Relaxed structures: Hg0.125Zn0.4375Cd0.4375S0.4375Te0.5625/MgS0.25Se0.4375Te0.3125 on ZnTe(001)

Each layer is strained to the substrate's lattice, and an alloy is one quasirandom cell.

Bulk MgS0.25Se0.4375Te0.3125, strained in its (001) plane (16 Mg, 4 S, 7 Se and 5 Te atoms), relaxed in r2SCAN+rVV10:
32
Lattice="8.6083 0 0 0 8.6083 0 0 0 11.8062" pbc="T T T"
Mg 0.003 0.061 0.707
Mg 0.057 4.242 0.754
Mg 4.302 0.176 0.873
Mg 4.246 4.126 0.919
Se 2.094 0.012 2.197
Se 6.516 0.05 2.187
S 2.092 4.257 2.198
Se 6.515 4.289 2.177
Mg 1.953 2.182 3.571
Mg 6.651 2.177 3.61
Mg 2.127 6.383 3.553
Mg 6.481 6.473 3.562
Te 4.302 2.138 5.022
Se 4.312 6.475 4.992
Se 8.602 6.467 5.037
S 0 2.141 5.061
Mg 8.502 0.065 6.45
Mg 8.606 4.24 6.378
Mg 4.306 4.425 6.539
Mg 4.424 8.495 6.615
Se 6.511 0.048 8.143
Te 2.11 0.061 8.103
Te 2.104 4.25 8.147
Te 6.506 4.248 8.151
Mg 6.597 6.552 9.63
Mg 2.034 6.48 9.708
Mg 2.14 2.131 9.928
Mg 6.431 2.055 9.853
S 8.588 2.15 11.187
S 4.298 2.153 11.216
Te 4.33 6.452 11.215
Se 8.6 6.455 11.216

A superlattice of the two layers (11 Cd, 2 Hg, 24 Mg, 15 S, 12 Se, 21 Te and 11 Zn atoms), relaxed in r2SCAN:
96
Lattice="8.6083 0 0 0 8.6083 0 0 0 35.5614" pbc="T T T"
Zn 8.599 0.042 0.358
Zn 8.483 4.245 0.509
Zn 4.223 8.558 0.465
Cd 4.384 4.35 0.683
S 6.614 4.234 1.94
Te 6.448 8.607 1.871
Te 2.073 0.107 1.982
Te 1.963 4.175 2.115
Cd 6.556 6.291 3.428
Cd 6.588 2.236 3.584
Cd 2.133 6.491 3.632
Zn 1.927 2.097 3.745
Te 4.198 2.233 5.111
S 0.038 2.066 5.172
Te 4.389 6.351 5.225
Te 8.568 6.524 5.321
Zn 8.502 0.197 6.62
Cd 0.028 4.12 6.747
Hg 4.334 0.026 6.829
Cd 4.221 4.251 7.085
S 6.658 0.051 8.048
S 6.534 4.281 8.193
Te 1.931 0.028 8.303
S 2.007 4.284 8.418
Cd 6.685 6.506 9.465
Hg 6.646 2.101 9.603
Zn 1.919 2.312 9.708
Zn 1.92 6.293 9.701
Te 4.231 2.123 10.965
Te 4.256 6.513 10.961
S 0.061 6.398 11.136
S 0.089 2.194 11.162
Zn 0.079 8.589 12.262
Zn 8.542 4.293 12.406
Zn 4.262 0.031 12.487
Cd 4.483 4.302 12.669
Te 6.537 0.026 13.798
S 6.707 4.253 13.895
Te 2.097 0.124 13.962
Te 2.026 4.197 14.023
Cd 6.555 6.322 15.375
Cd 6.682 2.256 15.536
Cd 2.191 6.481 15.578
Zn 1.977 2.16 15.677
Te 4.262 2.194 17.038
S 0.123 2.191 17.144
Te 4.418 6.412 17.213
Te 8.605 6.439 17.244
Mg 0.036 0.2 18.597
Mg 0.135 4.129 18.691
Mg 4.346 0.059 18.78
Mg 4.245 4.24 18.902
Se 2.124 0.028 20.101
Se 6.556 0.047 20.099
Se 6.557 4.263 20.098
S 2.116 4.276 20.188
Mg 2.011 2.181 21.519
Mg 6.643 2.158 21.537
Mg 2.118 6.427 21.489
Mg 6.531 6.456 21.478
Se 4.337 6.489 22.885
S 0.017 2.136 22.962
Te 4.328 2.131 22.981
Se 0.006 6.48 22.986
Mg 8.607 4.225 24.287
Mg 8.519 0.092 24.386
Mg 4.318 4.448 24.439
Mg 4.433 8.478 24.549
Te 2.122 0.05 26.032
Te 2.113 4.249 26.044
Se 6.518 0.058 26.051
Te 6.507 4.262 26.06
Mg 6.58 6.572 27.53
Mg 2.025 6.46 27.628
Mg 6.439 2.059 27.747
Mg 2.158 2.14 27.833
S 4.308 2.14 29.114
S 8.588 2.145 29.071
Te 4.321 6.467 29.125
Se 8.58 6.464 29.106
Mg 8.606 0.064 30.409
Mg 0.015 4.242 30.422
Mg 4.279 0.185 30.609
Mg 4.243 4.118 30.599
S 2.067 4.271 31.825
Se 2.06 0.033 31.916
Se 6.516 0.022 31.883
Se 6.495 4.282 31.875
Mg 1.885 2.251 33.233
Mg 2.093 6.362 33.206
Mg 6.665 2.153 33.279
Mg 6.45 6.459 33.283
Te 4.268 2.117 34.579
Se 8.595 6.398 34.724
Se 4.249 6.505 34.654
S 8.585 2.189 34.764
